Relaxed structures from a DFT study of interstitial O in amorphous In-Ga oxide (In:Ga = 1:2)

They can include metastable forms and reference structures, such as a clean host or a free molecule. Learned potentials proposed many of the starting structures, and made any amorphous part.

A periodic cell (Ga48In24O109, charge -2), relaxed in HSE06:
181
Lattice="13.0232 0 0 0 13.0232 0 0 0 13.0232" pbc="T T T"
O 1.521 4.494 0.078
O 0.451 7.007 0.08
O 10.171 9.825 0.309
O 9.278 3.395 0.423
Ga 9.449 8.136 0.507
O 0.353 2.04 0.593
O 8.546 6.403 0.658
Ga 11.941 10.364 0.7
Ga 2.777 12.492 0.727
O 2.97 1.304 0.775
O 11.926 4.342 0.793
Ga 7.511 3.522 0.95
In 3.5 4.95 1.057
In 2.004 8.207 1.134
In 4.998 10.649 1.201
O 8.943 12.169 1.186
O 6.88 1.805 1.289
Ga 0.367 5.545 1.251
O 10.899 1.363 1.411
O 0.523 9.698 1.611
O 6.713 9.57 1.662
O 0.952 12.799 1.729
In 5.761 7.616 1.77
O 6.465 12.243 1.948
Ga 11.869 2.854 2.004
Ga 1.571 1.586 2.11
O 5.11 5.675 2.13
O 2.015 6.279 2.12
Ga 7.859 10.952 2.132
O 3.98 8.776 2.183
O 3.438 11.574 2.185
O 9.396 8.428 2.438
O 11.447 11.105 2.419
O 2.759 3.565 2.66
O 7.699 4.154 2.717
In 10.219 12.875 2.701
Ga 6.785 0.839 2.913
O 0.217 2.386 3.142
O 12.827 5.275 3.058
In 0.518 11.257 3.082
O 9.963 5.743 3.162
O 6.917 6.969 3.388
O 2.771 1.004 3.468
Ga 6.223 5.068 3.479
Ga 8.737 7.09 3.466
O 10.733 3.023 3.577
O 8.483 0.843 3.671
Ga 3.897 2.411 3.71
Ga 9.279 4.088 3.728
In 10.644 9.612 3.666
O 8.808 10.952 3.698
In 1.703 5.009 3.89
O 5.303 0.911 4.004
Ga 11.552 6.158 4.006
O 11.892 7.93 4.009
Ga 3.699 9.158 4.029
Ga 3.546 12.372 3.954
O 5.269 3.587 4.065
O 11.425 0.047 4.438
O 4.601 10.737 4.391
O 1.901 11.668 4.527
O 2.042 8.779 4.703
O 12.492 10.332 4.713
In 12.217 2.031 4.932
O 4.567 7.954 5.122
O 3.21 5.354 5.204
Ga 0.231 8.582 5.173
O 8.694 7.243 5.33
O 6.289 5.384 5.44
O 8.805 4.406 5.453
O 0.895 6.691 5.542
In 9.069 1.221 5.646
O 3.543 2.598 5.65
O 0.59 3.938 5.597
In 6.54 7.504 5.64
Ga 4.63 4.365 5.716
O 11.221 5.687 5.812
O 10.173 9.919 5.755
In 8.275 10.989 5.783
Ga 11.414 11.677 5.779
O 0.821 1.324 6.014
O 6.79 9.586 6.046
O 3.853 12.611 6.046
Ga 5.108 11.09 6.134
In 5.376 1.265 6.209
O 7.345 2.164 6.17
In 2.94 7.181 6.216
O 6.532 12.304 6.325
Ga 1.843 2.756 6.39
O 9.68 12.403 6.389
In 1.679 12.508 6.387
O 10.751 2.11 6.474
Ga 12.927 5.441 6.477
Ga 9.437 5.966 6.535
Ga 7.295 3.987 6.586
O 12.458 8.464 6.953
O 12.794 11.753 6.962
O 5.449 3.638 7.213
Ga 10.679 8.9 7.21
O 4.048 6.056 7.671
O 8.405 4.925 7.849
O 9.747 7.419 7.826
O 6.463 7.573 7.788
O 2.332 8.501 7.832
O 4.924 10.124 7.77
Ga 6.728 9.43 8.034
O 7.929 10.953 8.046
O 2.124 3.243 8.101
O 5.627 0.899 8.226
O 0.227 5.713 8.227
Ga 11.011 1.75 8.261
Ga 6.766 12.432 8.372
O 1.566 12.929 8.433
O 10.535 10.195 8.495
In 0.494 7.826 8.593
O 11.126 12.99 8.703
O 12.305 3.01 8.835
In 3.936 4.181 8.783
Ga 3.604 9.355 8.841
Ga 12.848 12.159 8.817
Ga 5.266 6.737 8.908
Ga 9.582 11.827 8.896
O 8.305 0.22 9.089
Ga 0.836 4.154 9.222
O 9.792 2.508 9.464
O 0.065 10.397 9.562
Ga 8.501 4.644 9.704
In 9.053 7.845 9.849
O 7.372 9.115 9.762
O 4.369 8.03 9.945
O 5.711 11.999 9.913
Ga 5.153 0.938 9.984
O 2.354 4.971 9.954
O 5.358 5.284 9.997
Ga 1.756 0.68 10.077
O 3.083 10.589 10.077
O 4.572 2.752 10.228
O 7.4 3.297 10.22
Ga 11.386 10.02 10.249
Ga 11.247 3.517 10.316
O 11.068 8.177 10.305
Ga 8.232 1.601 10.35
O 7.875 6.253 10.441
O 0.747 7.682 10.602
O 0.134 13.006 10.554
O 3.491 0.395 10.713
O 10.029 11.195 10.687
O 10.06 4.854 10.771
O 12.872 4.542 10.896
O 1.526 2.317 11.02
Ga 4.434 11.409 11.086
Ga 5.806 3.905 11.209
O 6.463 1.209 11.291
In 1.391 10.214 11.287
In 1.726 6.022 11.53
Ga 7.125 9.714 11.496
O 11.552 2.388 11.777
Ga 12.24 7.779 11.813
Ga 4.285 8.129 11.858
O 5.313 9.813 11.902
O 8.965 0.837 11.953
In 3.352 2.228 12.007
O 8.298 8.357 12.017
O 12.502 9.633 12.03
Ga 0.291 3.262 12.229
Ga 7.352 6.465 12.237
O 7.727 11.276 12.208
O 1.692 11.945 12.381
O 2.803 9.208 12.507
Ga 9.631 11.493 12.503
O 6.92 4.595 12.589
In 0.003 0.198 12.665
O 4.472 3.765 12.659
O 3.31 6.692 12.682
O 5.833 7.382 12.73
Ga 10.144 1.863 12.85
O 4.55 12.13 12.807
In 7.021 0.11 12.938
In 10.166 5.193 12.91
O 10.905 7.115 12.893
O 11.445 12.015 12.922

A periodic cell (Ga48In24O108), relaxed in r2SCAN:
180
Lattice="13.0232 0 0 0 13.0232 0 0 0 13.0232" pbc="T T T"
O 1.523 4.514 0.032
O 0.398 7.016 0.033
O 10.055 9.902 0.304
O 9.271 3.381 0.482
Ga 9.367 8.187 0.468
O 8.452 6.453 0.647
Ga 11.842 10.427 0.61
O 2.96 1.425 0.723
O 0.381 2.208 0.698
O 11.884 4.366 0.743
Ga 7.472 3.539 0.95
Ga 2.766 12.637 0.863
In 3.491 5.002 0.983
O 8.881 12.257 1.109
Ga 0.331 5.558 1.205
In 1.951 8.241 1.157
In 4.909 10.631 1.164
O 11.008 1.317 1.321
O 6.825 1.838 1.299
O 0.427 9.728 1.393
O 1.004 12.633 1.517
O 6.694 9.594 1.577
In 5.776 7.629 1.696
O 6.384 12.263 1.877
Ga 11.865 2.905 2.014
Ga 7.814 10.983 2.043
Ga 1.686 1.945 2.107
O 5.078 5.693 2.1
O 1.988 6.281 2.084
O 3.989 8.779 2.107
O 11.462 11.223 2.327
O 3.39 11.581 2.25
O 9.315 8.456 2.393
O 2.712 3.573 2.644
O 7.657 4.195 2.695
In 10.143 12.911 2.67
Ga 6.725 0.832 2.904
O 12.792 5.252 3.013
In 0.668 11.062 3.018
O 9.901 5.754 3.093
O 0.177 2.342 3.176
O 2.758 1.026 3.366
O 6.852 7.019 3.385
O 10.68 3.015 3.531
Ga 6.185 5.096 3.454
Ga 8.687 7.118 3.45
In 10.606 9.662 3.521
O 8.423 0.865 3.645
O 8.776 11.028 3.621
Ga 3.918 2.379 3.715
Ga 9.232 4.094 3.695
In 1.696 5.111 3.87
Ga 11.494 6.165 3.918
O 11.843 7.937 3.867
O 1.723 9.058 3.907
Ga 3.563 9.163 3.939
O 5.258 0.868 4.025
O 5.262 3.576 4.015
Ga 3.5 12.39 3.989
O 4.476 10.717 4.416
O 11.167 0.139 4.507
O 1.801 11.837 4.545
O 12.403 10.354 4.6
In 12.183 2.081 4.958
Ga 0.19 8.607 4.989
O 4.329 7.972 5.125
O 3.152 5.256 5.306
O 8.636 7.282 5.304
O 8.787 4.449 5.423
O 6.231 5.402 5.405
O 0.981 6.834 5.436
O 0.555 4.046 5.547
In 9.119 1.158 5.624
O 3.539 2.56 5.625
In 6.423 7.522 5.577
O 10.107 9.937 5.646
Ga 4.646 4.308 5.692
In 8.213 10.985 5.729
Ga 11.341 11.646 5.67
O 11.218 5.773 5.758
O 6.679 9.593 5.976
O 0.781 1.428 6.107
Ga 5.064 11.053 6.125
O 3.812 12.625 6.107
In 5.404 1.264 6.226
O 7.391 2.141 6.153
Ga 1.837 2.883 6.327
O 6.495 12.286 6.298
Ga 12.933 5.585 6.416
In 2.941 7.058 6.385
In 1.685 12.64 6.437
O 10.742 2.134 6.504
Ga 9.402 6.015 6.495
Ga 7.33 3.959 6.583
O 9.664 12.354 6.553
O 12.42 8.476 6.817
O 12.793 11.76 6.771
Ga 10.64 8.925 7.105
O 5.479 3.597 7.189
O 6.417 7.561 7.736
O 8.417 4.943 7.829
O 4.074 6.041 7.769
O 9.7 7.479 7.775
O 2.271 8.559 7.773
O 4.884 10.135 7.783
O 2.132 3.341 8.036
Ga 6.672 9.408 7.997
O 7.895 10.89 7.998
O 5.636 0.87 8.234
O 0.327 5.814 8.162
Ga 11.073 1.757 8.265
O 10.658 10.294 8.35
Ga 6.743 12.382 8.367
In 0.381 7.975 8.566
Ga 12.691 11.942 8.561
O 1.263 12.913 8.631
Ga 9.566 11.839 8.731
O 12.311 3.066 8.818
In 3.952 4.17 8.784
Ga 3.551 9.363 8.827
O 11.208 13.011 8.855
O 8.295 0.205 9.033
Ga 5.313 6.755 8.976
Ga 0.828 4.195 9.162
O 9.825 2.481 9.462
O 0.006 10.372 9.505
Ga 8.492 4.648 9.68
O 7.253 9.074 9.735
In 8.999 7.868 9.81
O 4.308 8.043 9.939
O 5.724 11.972 9.944
Ga 5.184 0.929 9.99
O 5.354 5.282 10.034
O 2.987 10.616 10.036
O 7.391 3.279 10.141
O 2.355 4.811 10.068
O 4.575 2.734 10.203
O 11.062 8.144 10.184
Ga 11.299 10.006 10.221
Ga 1.735 0.417 10.295
Ga 8.248 1.596 10.285
Ga 11.243 3.53 10.316
O 7.835 6.256 10.386
O 0.739 7.755 10.569
O 9.868 11.105 10.563
O 3.538 0.367 10.692
O 10.017 4.82 10.806
O 12.843 4.569 10.872
Ga 4.354 11.422 11.039
O 1.366 2.116 11.051
Ga 5.828 3.874 11.194
O 6.475 1.239 11.298
In 1.295 10.222 11.281
Ga 7.064 9.746 11.445
In 1.697 6.077 11.479
O 1.102 12.336 11.652
O 11.598 2.315 11.756
Ga 12.186 7.773 11.769
Ga 4.223 8.193 11.846
O 8.994 0.836 11.896
In 3.274 2.325 11.899
O 12.363 9.647 11.932
O 5.255 9.857 11.895
O 8.259 8.386 11.951
Ga 0.274 3.294 12.201
Ga 7.307 6.478 12.178
O 7.65 11.309 12.169
Ga 9.543 11.535 12.381
O 6.952 4.584 12.544
O 2.719 9.309 12.514
O 4.47 3.788 12.62
O 3.246 6.781 12.678
O 5.784 7.387 12.652
O 11.37 12.022 12.681
Ga 10.126 1.897 12.818
O 10.822 7.165 12.845
O 4.157 12.013 12.797
In 10.092 5.231 12.942
In 7.098 0.183 12.95
In 12.808 0.354 12.995
